Relaxed point defects in MgSnO3 (R3c)

Each is one defect in a periodic cell, named by the atoms that it adds and removes. Nearby atoms may have rearranged, and its site needn't be the most stable one. Unless it was free, the lattice is the bulk crystal's, which may come from another functional.

One Mg vacancy (Mg15O48Sn16, charge -1, atomic moments summing to 0.8 μB), loosely relaxed in r2SCAN:
79
Lattice="-5.2384 -9.0731 0 -10.4768 0 0 -5.2384 -3.0244 -9.3595" pbc="T T T"
Sn -13.092 -7.553 -9.335
Sn -7.867 -7.557 -9.331
Sn -10.476 -3.036 -9.333
Sn -5.24 -3.027 -9.32
O -16.475 -10.447 -8.418
O -11.249 -10.439 -8.425
O -8.903 -9.056 -8.433
O -14.142 -9.047 -8.417
O -16.527 -7.727 -8.413
O -11.278 -7.713 -8.419
O -13.867 -5.911 -8.436
O -8.63 -5.907 -8.411
O -11.526 -4.516 -8.408
O -6.289 -4.524 -8.428
O -13.896 -3.184 -8.425
O -8.662 -3.185 -8.436
Mg -18.324 -10.59 -7.603
Mg -13.103 -10.585 -7.591
Mg -15.716 -6.053 -7.587
Mg -10.479 -6.044 -7.583
Sn -15.714 -9.075 -6.986
Sn -10.496 -9.063 -6.997
Sn -13.103 -4.533 -6.979
Sn -7.85 -4.54 -6.985
O -14.678 -10.559 -6.07
O -9.333 -10.462 -6.123
O -17.535 -9.246 -6.067
O -12.297 -9.221 -6.082
O -14.964 -7.432 -6.064
O -9.699 -7.418 -6.084
O -12.05 -6.043 -6.082
O -6.826 -6.037 -6.08
O -14.885 -4.806 -6.126
O -9.682 -4.693 -6.082
O -12.32 -2.887 -6.076
O -7.202 -2.852 -6.127
Mg -13.117 -7.563 -5.232
Mg -7.849 -7.57 -5.228
Mg -10.471 -3.013 -5.233
Sn -10.48 -6.049 -4.655
Sn -5.248 -5.967 -4.649
Sn -2.665 -1.57 -4.625
Sn -7.785 -1.543 -4.647
O -13.855 -8.951 -3.748
O -8.623 -8.94 -3.739
O -11.518 -7.535 -3.733
O -6.275 -7.526 -3.747
O -13.902 -6.21 -3.736
O -8.673 -6.212 -3.733
O -11.241 -4.402 -3.733
O -8.901 -3.004 -3.739
O -11.287 -1.67 -3.742
O -6.069 -4.483 -3.61
O -3.559 -3.017 -3.605
O -6.081 -1.576 -3.618
Mg -15.712 -9.07 -2.927
Mg -10.464 -9.041 -2.87
Mg -13.074 -4.568 -2.868
Mg -7.894 -4.543 -2.872
Sn -5.241 -3.025 -2.418
Sn -13.108 -7.57 -2.318
Sn -7.844 -7.567 -2.318
Sn -10.476 -3.014 -2.314
O -6.81 -9.064 -1.402
O -12.064 -9.026 -1.365
O -14.922 -7.72 -1.401
O -9.665 -7.715 -1.398
O -12.326 -5.921 -1.395
O -7.106 -5.933 -1.365
O -9.443 -4.517 -1.399
O -4.195 -4.505 -1.389
O -12.262 -3.188 -1.363
O -7.047 -3.187 -1.392
O -9.7 -1.366 -1.402
O -4.48 -1.381 -1.391
Mg -10.477 -6.049 -0.56
Mg -5.238 -6.036 -0.575
Mg -7.847 -1.518 -0.568
Mg -2.632 -1.519 -0.571

One Sn vacancy (Mg16O48Sn15, charge -4), loosely relaxed in r2SCAN:
79
Lattice="-5.2384 -9.0731 0 -10.4768 0 0 -5.2384 -3.0244 -9.3595" pbc="T T T"
Sn -13.066 -7.557 -9.337
Sn -7.876 -7.538 -9.338
Sn -10.486 -3.054 -9.338
O -16.483 -10.445 -8.423
O -11.314 -10.284 -8.357
O -14.141 -9.055 -8.422
O -8.869 -9.028 -8.401
O -16.518 -7.722 -8.422
O -11.281 -7.631 -8.413
O -13.859 -5.95 -8.402
O -8.704 -5.956 -8.413
O -6.391 -4.662 -8.356
O -11.443 -4.561 -8.411
O -13.724 -3.206 -8.355
O -8.699 -3.169 -8.402
Mg -18.383 -10.609 -7.611
Mg -13.05 -10.617 -7.611
Mg -15.71 -5.997 -7.611
Mg -10.477 -6.05 -7.559
Sn -15.715 -9.074 -6.996
Sn -10.512 -9.089 -7.006
Sn -7.828 -4.562 -7.006
Sn -13.091 -4.501 -7.005
O -14.678 -10.568 -6.089
O -17.528 -9.228 -6.088
O -14.941 -7.429 -6.089
O -9.724 -7.434 -6.074
O -12.053 -6.011 -6.072
O -9.656 -4.706 -6.072
O -9.417 -10.555 -6.045
O -12.307 -9.198 -6.002
O -6.838 -6.06 -6.001
O -14.91 -4.716 -6.046
O -12.288 -2.892 -6.002
O -7.104 -2.879 -6.046
Mg -5.238 -3.025 -5.269
Mg -7.865 -7.582 -5.232
Mg -13.109 -7.545 -5.231
Mg -10.456 -3.022 -5.232
Sn -10.477 -6.05 -4.657
Sn -5.237 -6.069 -4.631
Sn -7.875 -1.505 -4.632
Sn -2.602 -1.503 -4.63
O -8.689 -8.909 -3.813
O -13.848 -6.168 -3.811
O -8.893 -3.072 -3.812
O -13.872 -8.928 -3.749
O -6.285 -7.553 -3.75
O -11.508 -7.538 -3.736
O -8.672 -6.2 -3.736
O -11.248 -4.412 -3.736
O -6.001 -4.394 -3.727
O -3.669 -3.002 -3.727
O -11.269 -1.669 -3.749
O -6.043 -1.679 -3.727
Mg -10.48 -9.085 -2.897
Mg -13.103 -4.529 -2.896
Mg -7.847 -4.536 -2.897
Mg -15.716 -9.073 -2.578
Sn -7.874 -7.562 -2.316
Sn -13.089 -7.548 -2.315
Sn -10.47 -3.04 -2.315
Sn -5.238 -3.025 -2.272
O -6.933 -9.061 -1.537
O -14.856 -7.616 -1.534
O -9.644 -1.475 -1.536
O -12.034 -9.067 -1.42
O -9.715 -7.706 -1.416
O -12.292 -5.884 -1.416
O -7.086 -5.889 -1.421
O -9.426 -4.561 -1.415
O -4.213 -4.555 -1.408
O -12.312 -3.194 -1.42
O -7.077 -3.151 -1.409
O -4.428 -1.372 -1.408
Mg -5.251 -6.264 -0.507
Mg -10.477 -6.05 -0.549
Mg -8.04 -1.393 -0.507
Mg -2.426 -1.416 -0.506

One Sn vacancy (Mg16O48Sn15, charge -3, atomic moments summing to 0.8 μB), loosely relaxed in r2SCAN:
79
Lattice="-5.2384 -9.0731 0 -10.4768 0 0 -5.2384 -3.0244 -9.3595" pbc="T T T"
Sn -13.074 -7.557 -9.342
Sn -7.87 -7.551 -9.343
Sn -10.482 -3.045 -9.34
O -16.483 -10.447 -8.42
O -11.318 -10.287 -8.366
O -14.139 -9.052 -8.419
O -8.877 -9.032 -8.397
O -16.52 -7.718 -8.419
O -11.277 -7.668 -8.411
O -13.852 -5.942 -8.398
O -8.667 -5.935 -8.41
O -6.394 -4.671 -8.373
O -11.46 -4.544 -8.403
O -13.717 -3.209 -8.362
O -8.689 -3.177 -8.398
Mg -18.367 -10.595 -7.597
Mg -13.077 -10.609 -7.596
Mg -10.475 -6.052 -7.563
Mg -15.697 -6.024 -7.593
Sn -15.716 -9.076 -6.991
Sn -10.492 -9.081 -6.985
Sn -13.088 -4.522 -6.984
Sn -7.853 -4.544 -6.977
O -14.674 -10.57 -6.09
O -9.42 -10.566 -6.061
O -17.532 -9.229 -6.09
O -14.944 -7.426 -6.089
O -9.714 -7.421 -6.076
O -12.047 -6.028 -6.075
O -14.918 -4.708 -6.064
O -9.675 -4.704 -6.072
O -7.092 -2.876 -6.064
O -12.297 -9.207 -6.017
O -6.834 -6.044 -6.022
O -12.3 -2.894 -6.016
Mg -5.237 -3.025 -5.253
Mg -13.11 -7.555 -5.232
Mg -7.858 -7.575 -5.234
Mg -10.466 -3.017 -5.23
Sn -10.478 -6.051 -4.646
Sn -5.235 -6.068 -4.627
Sn -7.876 -1.506 -4.626
Sn -2.604 -1.5 -4.627
O -13.873 -8.928 -3.75
O -8.691 -8.909 -3.815
O -6.287 -7.551 -3.754
O -13.848 -6.166 -3.813
O -8.892 -3.072 -3.814
O -11.271 -1.67 -3.75
O -11.511 -7.542 -3.737
O -8.668 -6.198 -3.738
O -11.252 -4.408 -3.737
O -6.002 -4.394 -3.73
O -3.669 -3 -3.729
O -6.044 -1.68 -3.73
Mg -10.482 -9.085 -2.896
Mg -13.104 -4.529 -2.897
Mg -7.847 -4.535 -2.896
Mg -15.716 -9.073 -2.587
Sn -13.089 -7.55 -2.315
Sn -7.874 -7.561 -2.317
Sn -10.471 -3.038 -2.316
Sn -5.239 -3.026 -2.277
O -6.931 -9.057 -1.529
O -14.855 -7.621 -1.525
O -9.651 -1.474 -1.523
O -12.037 -9.067 -1.411
O -9.713 -7.707 -1.414
O -12.293 -5.885 -1.415
O -7.085 -5.893 -1.414
O -9.426 -4.558 -1.414
O -4.211 -4.547 -1.4
O -12.311 -3.191 -1.411
O -7.071 -3.154 -1.4
O -4.436 -1.374 -1.402
Mg -10.476 -6.049 -0.551
Mg -5.239 -6.239 -0.529
Mg -8.023 -1.416 -0.527
Mg -2.465 -1.418 -0.538

One interstitial O atom (Mg16O49Sn16, charge -2), loosely relaxed in r2SCAN:
81
Lattice="-5.2384 -9.0731 0 -10.4768 0 0 -5.2384 -3.0244 -9.3595" pbc="T T T"
Sn -10.446 -3.049 -9.272
Sn -5.243 -3.021 -9.301
Sn -7.789 -7.425 -9.06
O -16.266 -7.869 -8.627
O -8.905 -5.729 -8.625
O -16.48 -10.5 -8.375
O -11.217 -10.434 -8.392
O -14.026 -9.102 -8.396
O -8.869 -9.037 -8.352
O -11.281 -7.728 -8.394
O -13.868 -5.925 -8.401
O -11.57 -4.497 -8.379
O -6.272 -4.507 -8.391
O -13.916 -3.174 -8.379
O -8.641 -3.174 -8.351
Mg -15.737 -6.137 -7.664
Mg -10.539 -6.029 -7.567
Mg -18.32 -10.59 -7.543
Mg -13.054 -10.631 -7.533
O -7.193 -6.66 -7.152
Sn -15.678 -9.081 -7.039
Sn -10.472 -9.067 -6.955
Sn -13.152 -4.543 -6.954
Sn -7.851 -4.68 -6.908
O -17.487 -9.267 -6.068
O -15.024 -7.388 -6.056
O -14.988 -4.7 -6.06
O -9.745 -4.706 -6.062
O -7.077 -2.87 -6.065
O -14.668 -10.551 -6.047
O -9.433 -10.568 -6.035
O -12.292 -9.215 -6.046
O -9.746 -7.406 -6.042
O -12.116 -6.043 -6.05
O -12.344 -2.907 -6.045
Mg -7.791 -7.473 -5.385
Mg -13.154 -7.567 -5.207
Mg -10.477 -3.02 -5.226
O -7.165 -5.477 -5.11
Mg -5.244 -3.012 -5.143
Sn -7.828 -10.564 -4.618
Sn -10.529 -6.049 -4.622
Sn -5.265 -5.999 -4.56
Sn -7.836 -1.513 -4.628
O -13.875 -8.936 -3.714
O -8.619 -8.914 -3.748
O -11.56 -7.565 -3.729
O -6.271 -7.574 -3.708
O -13.907 -6.198 -3.704
O -11.276 -4.383 -3.701
O -8.883 -3.017 -3.736
O -3.583 -2.956 -3.656
O -11.244 -1.672 -3.709
O -6.033 -1.648 -3.697
O -8.902 -6.251 -3.487
O -5.794 -4.311 -3.531
Mg -7.763 -4.622 -3.154
Mg -15.704 -9.08 -2.87
Mg -10.47 -9.054 -2.881
Mg -13.088 -4.533 -2.755
Sn -13.089 -7.557 -2.268
Sn -7.857 -7.572 -2.304
Sn -10.441 -3.04 -2.28
Sn -5.161 -2.991 -2.166
O -12.05 -9.054 -1.36
O -6.805 -9.059 -1.377
O -14.909 -7.72 -1.364
O -12.325 -5.926 -1.377
O -7.022 -5.921 -1.423
O -9.368 -4.515 -1.417
O -9.682 -1.368 -1.374
O -4.434 -1.279 -1.428
O -9.651 -7.761 -1.34
O -4.104 -4.497 -1.291
O -12.225 -3.163 -1.296
O -7.005 -3.14 -1.319
Mg -10.454 -6.079 -0.673
Mg -5.17 -6.016 -0.525
Mg -7.846 -1.503 -0.52
Mg -2.622 -1.478 -0.515
Sn -7.836 -4.555 -0.008

One interstitial Mg atom (Mg17O48Sn16, charge +2), loosely relaxed in r2SCAN:
81
Lattice="-5.2384 -9.0731 0 -10.4768 0 0 -5.2384 -3.0244 -9.3595" pbc="T T T"
Sn -15.702 -12.082 -9.328
Sn -10.465 -12.071 -9.326
Sn -13.073 -7.55 -9.327
Sn -7.854 -7.552 -9.327
O -14.11 -9.068 -8.462
O -16.494 -7.732 -8.481
O -13.835 -5.87 -8.481
O -8.648 -5.894 -8.463
O -6.299 -4.499 -8.48
O -13.87 -3.139 -8.462
O -16.492 -10.434 -8.441
O -11.495 -4.518 -8.44
O -8.641 -3.148 -8.44
O -11.199 -10.468 -8.297
O -8.876 -8.989 -8.298
O -11.318 -7.716 -8.298
Mg -15.701 -6.034 -7.817
Mg -18.322 -10.565 -7.563
Mg -13.08 -10.572 -7.562
Mg -10.468 -6.036 -7.563
Sn -15.7 -9.088 -7.036
Sn -13.06 -4.504 -7.036
Sn -7.873 -4.51 -7.036
Sn -10.466 -9.058 -6.818
O -14.864 -7.413 -6.21
O -6.844 -6.074 -6.21
O -14.93 -4.616 -6.211
O -14.655 -10.551 -6.085
O -9.663 -4.683 -6.086
O -12.314 -2.867 -6.086
O -9.395 -10.558 -6.026
O -17.476 -9.205 -6.044
O -12.301 -9.232 -6.025
O -9.701 -7.382 -6.027
O -12.073 -5.982 -6.042
O -7.085 -2.913 -6.045
Mg -10.464 -3.008 -5.258
Mg -7.856 -7.552 -5.243
Mg -13.078 -7.546 -5.238
Mg -5.227 -2.999 -5.243
Sn -15.704 -6.033 -4.992
Sn -10.459 -6.009 -4.637
Sn -13.064 -1.514 -4.636
Sn -7.867 -1.504 -4.636
O -13.868 -8.899 -3.724
O -8.589 -8.907 -3.747
O -11.527 -7.511 -3.745
O -6.17 -7.4 -3.7
O -14.043 -6.171 -3.703
O -8.624 -6.188 -3.725
O -5.935 -4.527 -3.702
O -11.222 -4.373 -3.732
O -8.902 -2.984 -3.733
O -3.658 -3.012 -3.725
O -11.265 -1.67 -3.733
O -6.032 -1.681 -3.747
Mg -15.721 -9.087 -2.937
Mg -10.462 -9.058 -2.917
Mg -13.049 -4.524 -2.938
Mg -7.858 -4.49 -2.939
Mg -5.222 -6.035 -2.491
Sn -13.053 -7.581 -2.298
Sn -7.888 -7.553 -2.299
Sn -10.464 -3.009 -2.301
Sn -5.211 -2.967 -2.3
O -12.028 -9.071 -1.417
O -6.78 -9.008 -1.425
O -9.692 -7.699 -1.419
O -14.922 -7.559 -1.377
O -12.348 -5.893 -1.425
O -6.935 -5.948 -1.377
O -4.296 -4.598 -1.38
O -9.387 -4.516 -1.416
O -12.306 -3.189 -1.413
O -7.025 -3.201 -1.425
O -9.698 -1.324 -1.415
O -4.433 -1.334 -1.418
Mg -10.476 -6.03 -0.592
Mg -7.841 -1.51 -0.591
Mg -2.597 -1.487 -0.592
Mg -5.228 -6.034 -0.13

One interstitial Sn atom (Mg16O48Sn17, charge +4), loosely relaxed in r2SCAN:
81
Lattice="-5.2384 -9.0731 0 -10.4768 0 0 -5.2384 -3.0244 -9.3595" pbc="T T T"
Sn -15.676 -12.012 -9.286
Sn -18.274 -7.639 -9.289
Sn -13.192 -7.574 -9.287
O -11.23 -7.572 -8.515
O -8.774 -5.943 -8.51
O -11.419 -4.632 -8.509
O -16.471 -10.42 -8.395
O -14.169 -9.057 -8.396
O -8.928 -9.093 -8.351
O -16.502 -7.748 -8.394
O -13.886 -5.87 -8.35
O -8.614 -3.189 -8.351
O -11.175 -10.58 -8.322
O -6.201 -4.392 -8.32
O -14.049 -3.181 -8.324
Mg -18.278 -10.605 -7.622
Mg -13.109 -10.53 -7.625
Mg -15.757 -6.092 -7.623
Mg -10.476 -6.051 -7.3
Mg -5.236 -3.028 -7.093
Sn -15.712 -9.075 -6.961
Sn -10.456 -9.044 -6.936
Sn -13.073 -4.573 -6.937
Sn -7.897 -4.537 -6.936
O -12.306 -9.225 -6.157
O -6.813 -6.048 -6.156
O -12.31 -2.879 -6.156
O -14.645 -10.602 -6.108
O -17.571 -9.24 -6.108
O -14.928 -7.385 -6.108
O -9.718 -7.42 -6.024
O -12.039 -6.024 -6.021
O -9.671 -4.711 -6.021
O -9.577 -10.682 -5.948
O -14.935 -4.513 -5.943
O -6.915 -2.96 -5.943
Mg -13.075 -7.556 -5.239
Mg -7.872 -7.548 -5.24
Mg -10.48 -3.047 -5.239
Sn -18.248 -10.535 -4.64
Sn -13.183 -10.54 -4.642
Sn -15.712 -6.152 -4.641
Sn -10.476 -6.05 -4.507
Sn -5.237 -3.025 -4.463
O -13.888 -8.866 -3.794
O -6.329 -7.6 -3.792
O -11.208 -1.685 -3.793
O -8.651 -8.936 -3.747
O -11.507 -7.582 -3.714
O -13.888 -6.187 -3.746
O -8.632 -6.18 -3.716
O -11.285 -4.389 -3.714
O -8.887 -3.026 -3.746
O -6.015 -4.613 -3.619
O -3.472 -2.909 -3.622
O -6.22 -1.552 -3.626
Mg -15.712 -9.076 -3.055
Mg -10.466 -9.113 -2.835
Mg -13.133 -4.528 -2.836
Mg -7.827 -4.511 -2.837
Sn -13.069 -7.556 -2.329
Sn -7.875 -7.544 -2.328
Sn -10.484 -3.05 -2.328
O -6.839 -9.09 -1.485
O -14.929 -7.687 -1.489
O -9.666 -1.376 -1.487
O -9.665 -7.717 -1.384
O -12.323 -5.922 -1.385
O -9.442 -4.515 -1.385
O -12.082 -9.016 -1.295
O -7.105 -5.957 -1.298
O -4.157 -4.573 -1.312
O -12.242 -3.177 -1.297
O -7.121 -3.188 -1.313
O -4.442 -1.319 -1.311
Sn -5.241 -3.028 -0.719
Mg -10.475 -6.051 -0.578
Mg -5.243 -6.11 -0.566
Mg -7.906 -1.477 -0.561
Mg -2.568 -1.491 -0.565
Sn -15.718 -9.074 -0.251

One interstitial Sn atom (Mg16O48Sn17, charge +2), loosely relaxed in r2SCAN:
81
Lattice="-5.2384 -9.0731 0 -10.4768 0 0 -5.2384 -3.0244 -9.3595" pbc="T T T"
Sn -13.094 -7.564 -9.298
Sn -7.883 -7.556 -9.273
Sn -5.23 -3.056 -9.272
Sn -10.455 -3.01 -9.273
O -11.325 -10.457 -8.505
O -16.45 -10.39 -8.474
O -8.967 -9.059 -8.473
O -16.485 -7.65 -8.504
O -11.472 -4.59 -8.509
O -13.862 -3.245 -8.474
O -14.117 -9.064 -8.413
O -11.283 -7.703 -8.413
O -13.88 -5.927 -8.414
O -8.593 -5.934 -8.288
O -6.277 -4.482 -8.288
O -8.696 -3.204 -8.287
Mg -18.331 -10.589 -8.043
Mg -13.106 -10.594 -7.541
Mg -10.466 -6.061 -7.542
Mg -15.711 -6.041 -7.541
Sn -10.531 -9.064 -7.031
Sn -15.673 -9.035 -7.031
Sn -13.077 -4.597 -7.033
Sn -7.855 -4.542 -6.796
O -9.566 -10.72 -6.369
O -17.588 -9.048 -6.364
O -12.122 -2.933 -6.375
O -12.302 -9.237 -6.068
O -14.937 -7.416 -6.067
O -12.044 -6.043 -6.067
O -14.704 -10.529 -6.03
O -9.723 -7.476 -6.03
O -6.787 -6.052 -6.031
O -14.855 -4.69 -6.029
O -9.696 -4.712 -6.03
O -7.084 -2.86 -6.031
Sn -18.331 -10.598 -5.325
Mg -13.094 -7.564 -5.227
Mg -7.871 -7.542 -5.199
Mg -5.253 -3.054 -5.201
Mg -10.443 -3.028 -5.202
Sn -5.235 -6.076 -4.618
Sn -10.496 -6.042 -4.618
Sn -7.837 -1.502 -4.617
O -13.819 -8.935 -3.701
O -6.296 -7.573 -3.694
O -11.542 -7.508 -3.702
O -13.919 -6.249 -3.701
O -8.666 -6.162 -3.744
O -11.261 -4.372 -3.696
O -6.046 -4.432 -3.744
O -8.852 -3.027 -3.743
O -6.009 -1.674 -3.696
O -8.704 -8.822 -3.565
O -3.724 -3.133 -3.563
O -11.14 -1.662 -3.566
Mg -15.619 -9.032 -2.879
Mg -10.561 -9.018 -2.879
Mg -13.102 -4.642 -2.878
Mg -7.856 -4.541 -2.912
Sn -2.618 -1.514 -2.786
Sn -13.093 -7.564 -2.283
Sn -7.899 -7.452 -2.265
Sn -5.313 -3.121 -2.264
Sn -10.356 -3.046 -2.266
O -6.958 -9.172 -1.413
O -12.011 -9.052 -1.371
O -14.925 -7.76 -1.371
O -12.347 -5.882 -1.372
O -7.059 -5.868 -1.395
O -9.405 -4.567 -1.396
O -7.106 -3.188 -1.397
O -12.318 -3.006 -1.415
O -4.295 -1.443 -1.413
O -9.676 -7.717 -1.315
O -4.195 -4.53 -1.317
O -9.696 -1.374 -1.317
Mg -5.244 -6.071 -0.563
Mg -10.488 -6.037 -0.564
Mg -7.836 -1.513 -0.565
Mg -2.617 -1.515 -0.141

One interstitial Sn atom (Mg16O48Sn17, charge +3, atomic moments summing to 0.8 μB), loosely relaxed in r2SCAN:
81
Lattice="-5.2384 -9.0731 0 -10.4768 0 0 -5.2384 -3.0244 -9.3595" pbc="T T T"
Mg -7.854 -4.54 -9.354
Sn -13.094 -7.566 -9.297
Sn -7.859 -7.572 -9.276
Sn -10.479 -3.021 -9.277
Sn -5.227 -3.029 -9.276
O -16.465 -10.4 -8.483
O -11.301 -10.44 -8.469
O -8.953 -9.067 -8.482
O -16.48 -7.68 -8.469
O -11.499 -4.574 -8.47
O -13.862 -3.228 -8.482
O -14.118 -9.09 -8.44
O -11.261 -7.689 -8.44
O -13.901 -5.915 -8.44
O -8.577 -5.967 -8.247
O -6.257 -4.451 -8.245
O -8.732 -3.201 -8.247
Mg -18.331 -10.589 -7.923
Mg -13.101 -10.595 -7.545
Mg -10.467 -6.056 -7.545
Mg -15.714 -6.044 -7.545
Sn -10.524 -9.056 -7.033
Sn -15.67 -9.045 -7.033
Sn -13.088 -4.594 -7.034
Sn -7.857 -4.542 -6.741
O -9.511 -10.668 -6.265
O -17.573 -9.121 -6.265
O -12.199 -2.91 -6.268
O -12.301 -9.233 -6.075
O -14.934 -7.418 -6.076
O -12.046 -6.042 -6.074
O -14.715 -10.526 -6.018
O -9.72 -7.487 -6.018
O -6.771 -6.049 -6.01
O -14.85 -4.682 -6.019
O -9.705 -4.725 -6.008
O -7.094 -2.848 -6.01
Mg -10.449 -3.041 -5.25
Mg -5.264 -3.045 -5.251
Sn -18.333 -10.591 -5.157
Mg -13.093 -7.564 -5.241
Mg -7.857 -7.536 -5.25
Sn -13.08 -10.554 -4.627
Sn -15.689 -6.083 -4.626
Sn -10.511 -6.058 -4.626
O -8.662 -6.223 -3.757
O -5.996 -4.397 -3.758
O -8.908 -3 -3.756
O -8.613 -9.111 -3.724
O -13.828 -8.927 -3.714
O -6.313 -7.582 -3.704
O -11.544 -7.52 -3.715
O -13.905 -6.246 -3.715
O -11.261 -4.354 -3.705
O -3.516 -2.909 -3.726
O -5.993 -1.684 -3.706
O -11.435 -1.599 -3.726
Mg -15.625 -9.035 -2.928
Mg -10.554 -9.023 -2.929
Mg -13.101 -4.636 -2.928
Mg -7.855 -4.541 -2.927
Sn -2.617 -1.516 -2.504
Sn -13.094 -7.565 -2.274
Sn -7.852 -7.429 -2.273
Sn -10.358 -3.099 -2.273
Sn -5.359 -3.096 -2.272
O -12.008 -9.075 -1.395
O -14.945 -7.751 -1.394
O -9.656 -7.783 -1.424
O -12.328 -5.87 -1.397
O -7.026 -5.837 -1.415
O -9.395 -4.611 -1.416
O -4.148 -4.478 -1.426
O -7.15 -3.174 -1.414
O -9.762 -1.361 -1.428
O -6.977 -9.132 -1.344
O -12.271 -3.008 -1.345
O -4.32 -1.483 -1.347
Mg -10.474 -6.074 -0.58
Mg -5.218 -6.041 -0.58
Mg -7.874 -1.505 -0.581

O in place of one Mg atom (Mg15O49Sn16, charge +2, atomic moments summing to 1.7 μB), loosely relaxed in r2SCAN:
80
Lattice="-5.2384 -9.0731 0 -10.4768 0 0 -5.2384 -3.0244 -9.3595" pbc="T T T"
Sn -13.104 -7.53 -9.357
Sn -7.867 -7.592 -9.316
Sn -10.42 -3.047 -9.321
Sn -5.24 -3.017 -9.321
O -11.29 -7.669 -8.459
O -16.428 -10.469 -8.407
O -11.29 -10.416 -8.449
O -8.924 -9.097 -8.352
O -14.161 -9 -8.415
O -16.551 -7.753 -8.371
O -13.858 -5.892 -8.414
O -8.638 -5.931 -8.433
O -11.505 -4.493 -8.405
O -6.26 -4.527 -8.395
O -13.909 -3.167 -8.385
O -8.601 -3.185 -8.355
Mg -18.256 -10.606 -7.656
Mg -13.131 -10.505 -7.66
Mg -15.707 -6.09 -7.605
Mg -10.48 -6.026 -7.59
Sn -10.58 -8.989 -7.067
Sn -15.735 -9.087 -6.961
Sn -7.84 -4.628 -7.041
Sn -13.061 -4.526 -7.001
O -9.83 -10.769 -6.07
O -14.607 -10.603 -6.103
O -17.618 -9.325 -6.077
O -12.329 -9.201 -6.062
O -9.718 -7.45 -6.081
O -12.024 -6.015 -6.084
O -14.864 -4.867 -6.103
O -9.62 -4.692 -6.079
O -12.371 -2.866 -6.06
O -6.797 -2.75 -6.095
O -14.97 -7.435 -6.038
O -6.814 -6.035 -6.048
O -5.423 -2.762 -5.634
Mg -7.872 -7.6 -5.238
Mg -13.108 -7.502 -5.221
Mg -10.451 -3.041 -5.241
Sn -13.138 -10.499 -4.595
Sn -10.471 -6.054 -4.635
Sn -5.264 -6.044 -4.588
Sn -13.052 -1.584 -4.541
O -8.643 -8.976 -3.767
O -8.856 -3.002 -3.778
O -13.9 -8.877 -3.727
O -6.297 -7.579 -3.747
O -11.524 -7.534 -3.725
O -13.901 -6.188 -3.726
O -8.663 -6.238 -3.737
O -11.22 -4.385 -3.746
O -11.205 -1.666 -3.744
O -6.047 -4.484 -3.598
O -3.592 -2.99 -3.61
O -6.151 -1.573 -3.547
Mg -15.715 -9.064 -2.868
Mg -10.439 -9.013 -2.861
Mg -13.062 -4.544 -2.872
Mg -7.896 -4.547 -2.893
Sn -7.844 -7.571 -2.311
Sn -13.1 -7.544 -2.299
Sn -5.2 -3.051 -2.328
Sn -10.463 -3.015 -2.298
O -6.811 -9.071 -1.398
O -12.045 -9.048 -1.393
O -14.912 -7.717 -1.385
O -9.644 -7.728 -1.374
O -12.315 -5.925 -1.368
O -7.1 -5.914 -1.4
O -9.43 -4.516 -1.411
O -4.177 -4.545 -1.372
O -12.247 -3.213 -1.36
O -7.039 -3.165 -1.401
O -9.69 -1.364 -1.39
O -4.453 -1.376 -1.376
Mg -5.256 -6.05 -0.608
Mg -10.462 -6.046 -0.553
Mg -7.846 -1.507 -0.566
Mg -2.594 -1.548 -0.602

O in place of one Mg atom (Mg15O49Sn16, charge -2), loosely relaxed in r2SCAN:
80
Lattice="-5.2384 -9.0731 0 -10.4768 0 0 -5.2384 -3.0244 -9.3595" pbc="T T T"
Sn -13.096 -7.561 -9.327
Sn -7.886 -7.585 -9.311
Sn -10.484 -3.061 -9.321
Sn -5.252 -3.016 -9.268
O -11.378 -10.393 -8.575
O -16.458 -10.459 -8.408
O -14.155 -9.053 -8.421
O -8.937 -9.094 -8.431
O -16.543 -7.74 -8.397
O -11.287 -7.716 -8.421
O -13.871 -5.919 -8.428
O -8.642 -5.934 -8.396
O -11.537 -4.531 -8.384
O -6.293 -4.542 -8.413
O -13.892 -3.166 -8.392
O -8.677 -3.222 -8.446
Mg -18.268 -10.579 -7.59
Mg -13.16 -10.622 -7.588
Mg -15.708 -6.068 -7.561
Mg -10.493 -6.07 -7.563
Sn -15.697 -9.074 -6.954
Sn -10.578 -9.129 -7.02
Sn -7.856 -4.565 -6.972
Sn -13.121 -4.535 -6.944
O -10.398 -11.07 -6.217
O -14.704 -10.57 -6.056
O -9.085 -10.303 -6.078
O -12.395 -9.185 -6.103
O -9.745 -7.485 -6.073
O -14.957 -7.437 -6.056
O -12.062 -6.056 -6.061
O -6.842 -6.067 -6.067
O -14.891 -4.828 -6.114
O -9.692 -4.742 -6.073
O -7.289 -2.878 -6.137
O -17.46 -9.243 -6.013
O -12.275 -2.922 -6.038
Mg -13.141 -7.563 -5.21
Mg -7.866 -7.614 -5.226
Mg -10.424 -3.049 -5.219
Sn -5.247 -5.971 -4.654
Sn -7.773 -1.56 -4.668
Sn -10.488 -6.08 -4.65
Sn -13.04 -1.585 -4.554
O -13.852 -8.967 -3.724
O -8.595 -8.963 -3.694
O -11.52 -7.556 -3.71
O -6.26 -7.528 -3.717
O -13.899 -6.221 -3.714
O -8.678 -6.242 -3.735
O -11.23 -4.421 -3.708
O -8.891 -3.024 -3.717
O -11.222 -1.684 -3.695
O -6.065 -4.492 -3.605
O -3.538 -3.017 -3.589
O -6.124 -1.564 -3.556
Mg -15.69 -9.069 -2.881
Mg -10.453 -9.058 -2.856
Mg -7.885 -4.567 -2.874
Mg -13.071 -4.577 -2.848
Sn -5.248 -3.03 -2.431
Sn -13.108 -7.591 -2.302
Sn -7.835 -7.583 -2.297
Sn -10.451 -3.028 -2.277
O -6.805 -9.097 -1.401
O -14.919 -7.734 -1.387
O -9.665 -7.73 -1.386
O -12.328 -5.941 -1.374
O -7.124 -5.918 -1.394
O -9.446 -4.545 -1.383
O -4.197 -4.515 -1.386
O -7.049 -3.198 -1.377
O -9.697 -1.376 -1.354
O -4.481 -1.401 -1.38
O -12.07 -9.032 -1.328
O -12.253 -3.211 -1.345
Mg -5.259 -6.041 -0.606
Mg -2.631 -1.542 -0.559
Mg -10.481 -6.071 -0.531
Mg -7.848 -1.529 -0.54
